Relaxed surfaces of SrBa3Ir2Mg2O12 (Pn-3m)

Miller indices refer to the conventional cell with roughly a = 8.0 Å. A slab's termination, or an adsorbate's site, needn't be the most stable one. Unless it was free, the lattice is the bulk crystal's, which may come from another functional.

A (110) slab (12 Ba, 8 Ir, 8 Mg, 48 O and 4 Sr atoms), relaxed in r2SCAN with the first 32 atoms held:
80
Lattice="8.037 0 0 0 11.3526 0 0 0 27.0533" pbc="T T F"
Ba 2.009 2.825 12.094
Ba 6.028 2.825 12.094
Ir 0 5.663 12.094
O 1.934 5.662 12.118
Mg 4.018 5.663 12.094
O 6.103 5.664 12.071
Ba 2.009 8.501 12.094
Ba 6.028 8.501 12.094
Ir 0 11.339 12.094
O 1.934 11.34 12.071
Mg 4.018 11.339 12.094
O 6.103 11.338 12.118
O 8.018 1.339 13.477
O 0.017 4.305 13.471
O 0.019 7.016 13.477
O 8.02 9.981 13.471
O 4.037 1.438 13.576
O 4.001 4.198 13.578
O 4 7.115 13.576
O 4.036 9.874 13.578
Mg 0 2.818 14.932
O 2.085 2.841 14.932
Ir 4.018 2.818 14.932
O 5.952 2.795 14.933
Sr 2.009 5.656 14.932
Ba 6.028 5.656 14.932
Mg 0 8.494 14.932
O 2.085 8.471 14.933
Ir 4.018 8.494 14.932
O 5.952 8.518 14.932
Ba 2.009 11.332 14.932
Sr 6.028 11.332 14.932
O 3.96 1.431 7.993
O 4.076 4.231 7.995
O 4.077 7.108 7.993
O 3.961 9.908 7.995
O 1.998 2.82 9.247
Ir 4.019 2.83 9.173
O 6.039 2.836 9.246
Ba 2.172 5.666 9.226
O 1.998 8.512 9.246
Ir 4.018 8.506 9.173
O 6.039 8.496 9.247
Ba 5.865 11.342 9.226
Sr 5.743 5.667 9.412
Sr 2.294 11.343 9.412
Mg 0 2.827 9.513
Mg 0 8.503 9.513
O 4.013 1.434 10.636
O 4.025 4.226 10.636
O 4.024 7.11 10.636
O 4.012 9.902 10.636
O 0.018 1.292 10.664
O 8.016 4.359 10.661
O 8.019 6.968 10.664
O 0.021 10.036 10.661
O 4.031 1.497 16.34
O 4.003 4.142 16.338
O 4.006 7.173 16.34
O 4.034 9.819 16.338
O 8.01 1.35 16.372
O 0.026 4.275 16.373
O 0.027 7.026 16.372
O 8.011 9.952 16.373
Mg 4.019 5.655 17.487
Mg 4.018 11.331 17.488
O 2.029 5.654 17.735
O 6.008 11.331 17.735
Ba 1.841 2.815 17.768
Ba 6.198 2.813 17.767
Ir 0.012 5.651 17.833
O 6.018 5.653 17.771
Ba 1.839 8.489 17.767
Ba 6.196 8.491 17.768
O 2.019 11.329 17.771
Ir 8.025 11.327 17.833
O 0.014 4.277 19.048
O 8.023 9.953 19.048
O 8.025 1.345 19.051
O 0.012 7.021 19.051

A (100) slab (12 Ba, 8 Ir, 8 Mg, 48 O and 4 Sr atoms), relaxed in r2SCAN with the first 40 atoms held:
80
Lattice="8.037 0 0 0 8.037 0 0 0 29.9174" pbc="T T F"
O 8.018 4.037 11.909
O 4.037 8.018 11.909
Ba 2.009 2.009 11.979
Ba 6.028 2.009 11.979
O 4.037 4.037 12.049
Ba 2.009 6.028 11.979
Sr 6.028 6.028 11.979
O 8.018 8.018 12.049
Ir 0 0 13.984
O 1.934 0.017 13.999
Mg 4.018 0 13.984
O 0.017 1.934 13.999
O 4.001 2.085 13.999
Mg 0 4.018 13.984
O 2.085 4.001 13.999
Ir 4.018 4.018 13.984
O 5.952 4.036 13.968
O 4.036 5.952 13.968
O 8.02 6.103 13.968
O 6.103 8.02 13.968
O 0.019 0.019 15.918
O 4 4 15.918
Sr 2.009 2.009 15.988
Ba 6.028 2.009 15.988
Ba 2.009 6.028 15.988
Ba 6.028 6.028 15.988
O 4 0.019 16.058
O 0.019 4 16.058
Mg 0 0 17.993
O 2.085 0.017 17.977
Ir 4.018 0 17.993
O 4.001 1.934 17.977
O 0.017 2.085 17.977
Ir 0 4.018 17.993
O 1.934 4.001 17.977
Mg 4.018 4.018 17.993
O 6.103 4.036 18.008
O 8.02 5.952 18.008
O 4.036 6.103 18.008
O 5.952 8.02 18.008
O 0.054 0.054 7.855
O 3.965 3.965 7.855
O 3.996 0.022 8.009
Ba 6.028 2.009 8.006
O 0.022 3.996 8.009
Ba 2.009 6.028 8.006
Ba 6.028 6.028 8.039
Sr 2.009 2.009 8.239
Mg -0.001 -0.001 9.876
Mg 4.019 4.019 9.876
O 2.091 0.008 9.962
O 4.01 1.928 9.962
O 0.008 2.091 9.962
O 1.928 4.01 9.962
O 6.101 4.042 9.96
Ir 8.032 4.024 9.96
O 8.013 5.955 9.96
O 4.042 6.101 9.96
Ir 4.024 8.032 9.96
O 5.955 8.013 9.96
O 8.024 4.032 19.941
O 4.032 8.024 19.941
Ba 2.009 2.009 20.048
Ba 6.028 2.009 20.044
O 4.055 4.055 20.025
Ba 2.009 6.028 20.044
O 8 8 20.025
Sr 6.028 6.028 20.08
Ir 4.035 4.035 21.886
Ir 8.021 8.021 21.886
O 8.024 1.885 22.004
O 4.031 2.134 22.004
O 2.134 4.031 22.004
O 5.936 4.049 21.968
Mg 8.03 4.026 21.964
O 4.049 5.936 21.968
O 8.006 6.12 21.968
O 1.885 8.024 22.004
Mg 4.026 8.03 21.964
O 6.12 8.006 21.968

A (210) slab (18 Ba, 12 Ir, 12 Mg, 72 O and 6 Sr atoms, net moment 4 μB), relaxed in r2SCAN with the first 48 atoms held:
120
Lattice="8.037 0 0 0 17.9627 0 0 0 28.2306" pbc="T T F"
O 0.017 3.496 12.333
O 4.001 3.631 12.265
Ba 2.009 8.061 12.313
Sr 6.028 8.061 12.313
O 0.017 12.627 12.294
Ba 2.009 17.043 12.313
Ba 6.028 17.043 12.313
O 4.001 12.491 12.361
O 4.037 6.249 13.139
Ir 0 1.773 13.21
O 1.934 1.781 13.188
Mg 4.018 1.773 13.21
O 6.103 1.764 13.232
O 5.952 10.731 13.203
Mg 0 10.754 13.21
O 2.085 10.776 13.217
Ir 4.018 10.754 13.21
O 0.019 15.196 13.156
O 8.018 6.311 13.264
O 4 15.259 13.281
O 8.02 0.049 14.087
Ba 2.009 4.465 14.107
Ba 6.028 4.465 14.107
O 8.02 8.881 14.126
O 4.036 9.016 14.059
Sr 2.009 13.447 14.107
Ba 6.028 13.447 14.107
O 4.036 17.877 14.155
O 8.018 2.619 14.949
O 4 11.634 14.933
O 1.934 7.15 15.026
Ir 0 7.158 15.004
Mg 4.018 7.158 15.004
O 6.103 7.166 14.982
Mg 0 16.139 15.004
O 2.085 16.117 14.997
Ir 4.018 16.139 15.004
O 5.952 16.162 15.01
O 4.037 2.682 15.075
O 0.019 11.697 15.058
Ba 2.009 0.869 15.901
Sr 6.028 0.869 15.901
O 4.001 5.299 15.949
O 0.017 5.435 15.881
Ba 2.009 9.851 15.901
Ba 6.028 9.851 15.901
O 0.017 14.267 15.92
O 4.001 14.402 15.853
O 4.085 16.825 8.019
O 7.97 9.76 8.195
O 3.963 1.633 8.78
Ba 2.189 15.171 8.845
Sr 5.819 15.269 9.103
O 4.058 13.509 9.53
Ir 4.01 17.93 9.526
O 2.006 17.878 9.578
O 6.035 17.894 9.599
Ir 8.022 8.946 9.727
O 8.002 13.476 9.677
O 3.966 4.423 9.784
Mg 4.016 8.757 9.84
O 2.014 9.082 9.755
O 6.012 9.052 9.868
Mg 0.01 17.845 9.864
O 8.023 7.247 10.376
O 8.013 16.015 10.432
Ba 5.865 2.688 10.486
Ba 2.073 11.705 10.496
Ba 5.958 11.719 10.467
O 4.021 16.208 10.573
Sr 2.276 2.665 10.678
O 4.041 7.085 10.666
O 0.012 9.991 11.249
O 4 0.906 11.318
O 0.03 1.005 11.415
O 2.038 5.277 11.435
O 5.991 5.308 11.426
Ir 4.017 5.367 11.365
Ir 0.001 14.315 11.414
O 1.93 14.337 11.428
Mg 4.003 14.325 11.429
O 6.102 14.358 11.433
Mg 0 5.434 11.521
O 4.015 9.941 11.461
Mg 4.016 12.476 16.675
O 1.987 12.626 16.73
O 5.946 3.544 16.799
O 2.083 3.587 16.79
Ir 4.015 3.603 16.804
Mg 8.035 3.587 16.798
O 0.015 7.945 16.765
Ir 0.013 12.541 16.835
O 6.064 12.6 16.785
O 4.035 16.949 16.776
O 8.012 17.055 16.879
O 3.976 7.818 17.039
Sr 1.932 6.204 17.535
O 8.004 1.724 17.645
O 0.034 10.818 17.563
Ba 1.84 15.233 17.69
Ba 6.198 15.236 17.699
O 4.021 1.909 17.767
Ba 6.109 6.206 17.751
O 3.973 10.597 17.863
Mg 4.013 0.092 18.331
O 6.032 8.82 18.443
Mg 0.004 9.126 18.4
O 0.019 13.447 18.44
O 3.983 4.485 18.523
O 1.985 8.695 18.47
Ir 3.995 8.904 18.541
O 2.008 0.04 18.613
O 6.012 0.061 18.582
Ir 8.029 0.011 18.673
O 0.045 4.49 18.658
Ba 6.18 2.734 19.333
Ba 1.849 2.797 19.347
O 8.018 16.313 19.444
O 4.052 8.222 20.129
O 8.028 1.066 20.215

A (111) slab (18 Ba, 12 Ir, 12 Mg, 72 O and 6 Sr atoms), relaxed in r2SCAN with the first 44 atoms held:
120
Lattice="11.3526 0 0 5.6629 9.8394 0 0 0 29.7095" pbc="T T F"
Mg 2.858 1.653 12.536
Mg 8.535 1.653 12.536
Mg 5.69 6.573 12.536
Mg 11.366 6.573 12.536
O 1.38 0.798 13.714
O 4.345 0.824 13.74
O 7.056 0.829 13.736
O 10.022 0.796 13.72
Sr 5.696 3.294 13.696
Ba 11.373 3.294 13.696
O 2.882 3.355 13.74
O 8.511 3.356 13.739
O 4.238 5.702 13.736
O 7.154 5.703 13.739
Ba 8.528 8.214 13.696
Ba 14.204 8.214 13.696
O 5.689 8.289 13.72
O 9.914 5.733 13.758
O 12.831 5.731 13.758
O 11.367 8.262 13.758
Ir 0.027 0.016 14.855
Ir 5.703 0.016 14.855
Ir 2.858 4.935 14.855
Ir 8.535 4.935 14.855
O 5.702 1.608 15.951
O 11.38 1.582 15.989
Ba 2.865 1.657 16.014
Ba 8.541 1.657 16.014
O 4.238 4.14 15.951
O 7.155 4.138 15.952
O 9.915 4.168 15.971
O 12.831 4.168 15.973
O 8.558 6.514 15.971
O 14.188 6.515 15.97
Ba 5.696 6.576 16.014
Sr 11.373 6.576 16.014
O 10.013 9.042 15.973
O 12.724 9.047 15.97
O 7.047 9.075 15.989
O 15.689 9.073 15.995
Mg 5.703 3.298 17.173
Mg 11.379 3.298 17.173
Mg 8.535 8.218 17.173
Mg 14.211 8.218 17.173
Mg 0.019 0.011 8.408
Mg 8.543 4.94 8.376
O 11.39 1.754 8.962
O 7.054 4.079 9.042
O 10.058 4.11 8.986
O 8.579 6.667 8.986
O 7.202 8.997 8.962
O 15.538 8.985 9.016
Ba 2.974 1.72 9.082
O 12.718 4.103 9.131
O 9.9 8.976 9.131
Ba 8.396 1.564 9.173
O 5.691 1.737 9.179
O 4.345 4.066 9.179
Ba 5.544 6.497 9.173
O 14.147 6.639 9.173
O 12.81 8.949 9.173
Sr 11.483 6.64 9.3
Ir 11.397 3.302 10.14
Ir 8.547 8.231 10.14
Ir 5.676 3.282 10.223
Ir 14.169 8.194 10.194
O 9.998 2.459 11.247
O 7.118 7.438 11.247
Ba 5.695 0.019 11.344
O 12.711 2.441 11.277
Ba 2.857 4.927 11.344
O 11.344 4.879 11.287
O 9.887 7.398 11.287
O 15.618 7.462 11.324
O 8.457 9.799 11.277
O 14.258 9.814 11.324
O 4.337 2.508 11.396
O 7.086 2.52 11.366
O 5.719 4.885 11.366
O 12.817 7.411 11.365
Ba 8.52 4.927 11.469
Sr 17.01 9.836 11.552
Ba 5.715 0.021 18.238
Ba 2.869 4.943 18.238
Sr 0.021 0.012 18.399
O 2.884 0.081 18.408
O 8.541 0.055 18.387
O 9.952 2.424 18.364
O 1.509 2.46 18.408
O 7.153 2.452 18.364
O 5.694 4.977 18.364
Ba 8.564 4.952 18.363
O 11.408 5.014 18.401
O 4.308 7.375 18.387
O 7.065 7.416 18.364
O 10.036 7.386 18.401
O 12.761 7.379 18.421
O 4.275 2.472 18.515
Ir 8.571 1.679 19.509
Ir 5.73 6.591 19.509
Ir 2.821 1.631 19.57
Ir 11.369 6.574 19.553
Sr 5.903 3.414 20.344
O 1.445 0.836 20.521
O 9.898 0.877 20.542
O 8.522 3.233 20.534
O 7.053 5.773 20.534
O 5.697 8.141 20.542
Ba 14.352 8.299 20.54
Ba 11.262 3.221 20.63
O 10.049 5.811 20.598
Ba 8.41 8.154 20.63
O 7.155 0.949 20.675
O 4.392 5.728 20.675
O 12.742 5.803 20.712
O 11.385 8.149 20.712
O 4.14 0.841 20.76
O 2.794 3.168 20.76
Mg 5.696 0.05 21.325
Mg 2.884 4.912 21.325

A (310) slab (30 Ba, 20 Ir, 20 Mg, 120 O and 10 Sr atoms, net moment 0.4 μB), relaxed in r2SCAN with the first 72 atoms held:
200
Lattice="8.037 0 0 0 25.4092 0 0 0 28.4805" pbc="T T F"
Ba 2.009 5.069 12.377
Ba 6.028 5.069 12.377
Mg 0 11.422 12.377
O 2.085 11.4 12.367
Ir 4.018 11.422 12.377
O 5.952 11.443 12.387
Ba 2.009 17.774 12.377
Ba 6.028 17.774 12.377
Mg 0 24.126 12.377
O 2.085 24.147 12.387
Ir 4.018 24.126 12.377
O 5.952 24.105 12.367
O 0.019 3.123 12.951
O 0.017 9.438 13.02
O 4.001 9.582 12.972
O 8.018 15.827 12.951
O 8.02 22.143 13.02
O 4.036 22.286 12.972
O 4 3.167 13.084
O 4.037 15.872 13.084
Sr 2.009 1.256 13.645
Ba 6.028 1.256 13.645
Ir 0 7.608 13.645
O 1.934 7.62 13.625
Mg 4.018 7.608 13.645
Ba 2.009 13.961 13.645
Sr 6.028 13.961 13.645
Ir 0 20.313 13.645
Mg 4.018 20.313 13.645
O 6.103 20.324 13.625
O 6.103 7.597 13.666
O 1.934 20.302 13.666
O 4.037 12.05 14.207
O 4 24.754 14.207
O 4.036 5.635 14.318
O 8.02 5.778 14.27
O 8.018 12.094 14.34
O 4.001 18.34 14.318
O 0.017 18.483 14.27
O 0.019 24.799 14.34
Mg 0 3.795 14.913
O 2.085 3.774 14.904
Ir 4.018 3.795 14.913
O 5.952 3.816 14.923
Ba 2.009 10.147 14.913
Ba 6.028 10.147 14.913
Mg 0 16.5 14.913
O 2.085 16.521 14.923
Ir 4.018 16.5 14.913
O 5.952 16.479 14.904
Ba 2.009 22.852 14.913
Ba 6.028 22.852 14.913
O 4.001 1.955 15.508
O 8.018 8.201 15.487
O 4.036 14.66 15.508
O 0.019 20.906 15.487
O 0.017 1.812 15.556
O 4.037 8.245 15.62
O 8.02 14.516 15.556
O 4 20.95 15.62
Ba 2.009 6.334 16.181
Sr 6.028 6.334 16.181
Ir 0 12.687 16.181
O 1.934 12.675 16.202
Mg 4.018 12.687 16.181
O 6.103 12.698 16.161
Sr 2.009 19.039 16.181
Ba 6.028 19.039 16.181
Ir 0 25.391 16.181
O 1.934 25.402 16.161
Mg 4.018 25.391 16.181
O 6.103 25.38 16.202
O 7.918 23.575 7.223
O 0.075 11.087 7.273
O 4.178 24.422 7.846
O 4.091 5.429 8.135
O 3.943 18.133 8.114
Mg 4.005 22.65 8.646
Ba 2.17 3.692 8.676
Ir 0.021 10.081 8.686
O 6.027 10.208 8.723
Ba 5.853 16.402 8.675
Ir 8.007 22.689 8.705
O 1.913 22.773 8.74
Mg 4.028 9.869 8.759
O 2.031 10.16 8.841
Sr 2.201 16.455 8.947
O 6.083 22.717 8.922
Sr 5.845 3.75 8.953
O 4.054 2.05 9.149
O 0.02 8.307 9.081
O 3.975 14.653 9.125
O -0.001 20.923 9.084
O 4.022 20.779 9.233
O 8.004 1.904 9.251
O 4.001 8.059 9.267
O 0.038 14.622 9.258
Ba 5.878 0.033 9.634
Ba 2.184 25.406 9.68
O 2.059 6.219 9.831
Ir 4.018 6.269 9.8
Ba 2.074 12.738 9.799
Ba 5.967 12.724 9.82
O 5.972 18.915 9.813
Ir 4.018 18.993 9.773
O 5.991 6.209 9.872
Mg 0.011 6.359 9.948
O 2.051 18.899 9.864
Mg 8.022 19.063 9.958
O 8.017 10.935 10.319
O 0.034 23.647 10.275
O 8.022 4.332 10.365
O 0.012 17.044 10.365
O 4.026 10.844 10.529
O 4.019 17.163 10.545
O 4.025 4.476 10.583
O 4.009 23.463 10.58
Ir 0.008 2.483 11.089
O 1.931 2.497 11.117
Mg 4.005 2.492 11.126
O 6.111 2.513 11.129
Sr 2.108 8.767 11.089
Ba 5.99 8.806 11.091
O 1.93 15.229 11.134
Mg 4.033 15.194 11.112
O 6.106 15.207 11.124
Ir 8.032 15.213 11.092
Ba 2.068 21.516 11.117
Sr 5.883 21.505 11.15
O 0.035 0.682 11.724
O 3.981 6.99 11.667
O 8.012 13.385 11.711
O 4.057 19.685 11.653
O 3.998 0.54 11.751
O 0.037 7.053 11.786
O 4.04 13.259 11.78
O 8.002 19.74 11.796
O 4.033 4.398 16.76
O 4.012 10.721 16.849
O 0.012 10.849 16.797
O 4.007 17.079 16.777
O 8.024 23.56 16.802
O 8.01 4.489 16.887
O 0.022 17.18 16.874
O 4.025 23.426 16.857
O 2.079 8.908 17.442
Mg 8.035 8.889 17.44
Ba 1.938 15.342 17.4
Ba 6.102 15.335 17.401
O 2.088 21.548 17.45
Mg 0.001 21.62 17.447
O 5.955 21.611 17.447
Ba 1.965 2.58 17.476
Ba 6.07 2.586 17.471
O 5.952 8.849 17.456
Ir 4.015 8.881 17.467
Ir 4.021 21.597 17.467
O 8.021 0.526 18.045
O 8.018 6.962 18.04
O 0.02 19.658 18.026
O 0.024 13.227 18.095
O 4.009 7.056 18.196
O 4.026 19.762 18.193
O 4.062 0.36 18.306
O 3.954 12.922 18.366
Sr 1.933 11.289 18.502
Sr 6.1 24.113 18.542
Mg 4.014 5.022 18.605
Mg 4.02 17.767 18.611
O 1.957 5.187 18.728
O 6.052 5.233 18.676
Ba 6.112 11.308 18.708
O 1.971 17.92 18.664
O 6.088 17.883 18.716
Ir 8.024 5.133 18.766
Ir 0.01 17.853 18.763
Ba 1.932 24.082 18.755
O 7.998 3.335 19.302
O 3.98 9.536 19.294
O 0.023 16.025 19.288
O 4.048 22.236 19.293
O 0.056 9.566 19.413
O 8 22.228 19.424
O 4.058 3.029 19.482
O 6.054 1.067 19.83
O 1.999 1.184 19.82
Mg 8.032 1.497 19.82
Ba 6.16 7.667 19.831
Ir 3.98 14.143 19.751
Mg 0.009 14.218 19.787
O 4 15.946 19.777
Ba 1.876 20.42 19.837
Ir 4.041 1.255 19.928
Ba 1.857 7.719 19.851
O 5.895 13.912 19.914
Ba 6.175 20.479 19.86
O 2.091 13.879 19.958
O 8.016 5.92 20.466
O 0.018 18.622 20.46
O 3.988 0.391 21.426

A (221) slab (24 Ba, 16 Ir, 16 Mg, 96 O and 8 Sr atoms, net moment 0.6 μB), relaxed in r2SCAN with the first 72 atoms held:
160
Lattice="11.3526 0 0 5.6629 17.0468 0 0 0 27.8428" pbc="T T F"
Mg 5.69 1.899 11.914
Mg 11.366 1.899 11.914
O 4.332 6.131 11.948
O 7.043 6.131 11.942
Ir 8.521 10.422 11.914
Ir 14.197 10.422 11.914
O 7.034 14.682 11.869
O 10 14.714 11.886
O 12.71 14.714 11.88
O 15.676 14.679 11.874
O 10.008 6.163 11.96
O 12.719 6.166 11.955
Ba 2.852 3.794 12.583
Ba 8.528 3.794 12.583
O 5.689 3.873 12.586
O 11.367 3.857 12.63
O 8.498 12.246 12.557
O 14.221 12.246 12.559
Sr 5.683 12.317 12.583
Ba 11.359 12.317 12.583
O 4.225 9.988 13.197
O 7.142 9.989 13.199
O 9.901 9.955 13.186
O 12.818 9.953 13.187
O 1.478 1.421 13.319
O 4.238 1.388 13.305
O 7.154 1.389 13.308
O 9.914 1.423 13.318
Ir 5.69 5.688 13.252
Ir 11.366 5.688 13.252
Mg 8.521 14.212 13.252
Mg 14.197 14.212 13.252
O 5.691 7.504 13.918
O 11.365 7.519 13.874
Ba 2.852 7.583 13.921
Ba 8.528 7.583 13.921
Ba 5.683 16.106 13.921
Sr 11.359 16.106 13.921
O 8.544 16.177 13.947
O 14.174 16.178 13.946
O 10.013 5.21 14.55
O 12.724 5.214 14.545
Ir 2.858 0.954 14.59
Ir 8.535 0.954 14.59
O 4.337 5.246 14.562
O 7.047 5.246 14.556
Mg 5.69 9.477 14.59
Mg 11.366 9.477 14.59
O 7.043 13.709 14.618
O 10.008 13.741 14.636
O 12.719 13.745 14.631
O 15.685 13.709 14.624
O 2.835 2.778 15.234
O 8.558 2.777 15.235
Ba 5.696 2.849 15.259
Sr 11.373 2.849 15.259
Ba 8.528 11.372 15.259
O 11.367 11.435 15.307
Ba 14.204 11.372 15.259
O 5.689 11.451 15.263
O 1.479 0.52 15.875
O 4.238 0.487 15.862
O 7.155 0.485 15.863
O 9.915 0.519 15.873
Mg 2.858 4.743 15.929
Mg 8.535 4.743 15.929
Ir 5.69 13.267 15.929
Ir 11.366 13.267 15.929
O 4.238 8.966 15.982
O 7.154 8.967 15.984
O 9.914 9.002 15.994
O 12.831 8.999 15.995
O 9.892 3.29 8.025
O 1.428 3.373 8.053
O 4.264 3.42 8.084
O 7.085 3.394 8.085
Mg 14.187 16.326 8.368
O 8.465 1.104 8.532
Ba 5.52 1.08 8.569
O 2.809 1.192 8.661
Sr 11.536 1.128 8.803
Ir 2.841 3.006 9.156
Ir 8.499 2.969 9.151
O 12.712 15.577 9.218
O 15.667 15.628 9.217
O 10.008 15.609 9.33
O 7.004 15.677 9.317
Mg 11.35 11.488 9.664
Ba 11.352 4.628 9.856
O 8.508 4.838 9.872
O 2.869 4.901 9.862
O 11.336 13.32 9.874
Ba 8.362 13.37 9.916
Sr 5.666 4.459 9.982
Ba 14.354 13.261 10.025
O 5.687 13.378 9.993
O 9.893 2.44 10.515
O 7.134 2.457 10.544
Ir 5.698 15.17 10.536
Ir 11.333 15.17 10.544
O 1.443 2.51 10.555
O 4.237 2.491 10.558
O 9.916 10.792 10.594
O 12.795 10.805 10.585
O 4.175 10.876 10.697
O 7.199 10.882 10.697
Mg 2.852 6.579 10.829
Mg 8.521 6.558 10.829
Ba 2.851 0.064 11.153
O 8.559 8.524 11.246
O 14.153 8.525 11.237
O 11.374 16.984 11.202
O 17.01 17.04 11.179
Ba 8.534 0.082 11.312
Ba 5.676 8.735 11.284
Sr 11.375 8.641 11.567
Ba 8.524 15.1 16.427
Sr 5.663 6.519 16.473
Ba 14.204 14.963 16.541
O 5.707 15.168 16.614
O 11.355 15.179 16.568
Ba 11.387 6.561 16.686
O 2.913 6.66 16.671
O 8.477 6.695 16.679
Mg 5.702 0.09 16.998
Mg 11.372 0.069 17.001
O 1.393 4.096 17.243
O 10.009 4.103 17.244
O 4.376 12.832 17.166
O 12.665 12.814 17.166
O 4.347 4.218 17.29
O 7.072 4.22 17.289
Ir 2.837 8.526 17.318
Ir 8.557 8.519 17.315
O 7.084 12.834 17.272
O 9.995 12.861 17.26
Sr 11.514 10.215 17.749
Ba 5.541 10.426 17.815
O 14.162 10.311 17.867
O 11.377 1.73 17.979
O 5.702 1.812 17.968
Ba 2.867 2.032 17.974
Ba 8.546 2.021 17.968
O 8.597 10.359 17.978
Mg 8.556 12.178 18.191
O 9.906 8.094 18.502
O 12.838 8.071 18.51
O 4.222 8.101 18.636
O 7.192 8.136 18.641
Ir 11.382 3.632 18.657
Ir 5.711 3.703 18.664
O 11.376 5.452 19.143
Ba 2.717 5.589 19.241
O 5.721 5.578 19.236
Ba 8.691 5.564 19.256
Mg 5.712 7.389 19.443
O 1.424 3.252 19.784
O 4.333 3.345 19.807
O 7.094 3.333 19.801
O 9.99 3.257 19.79
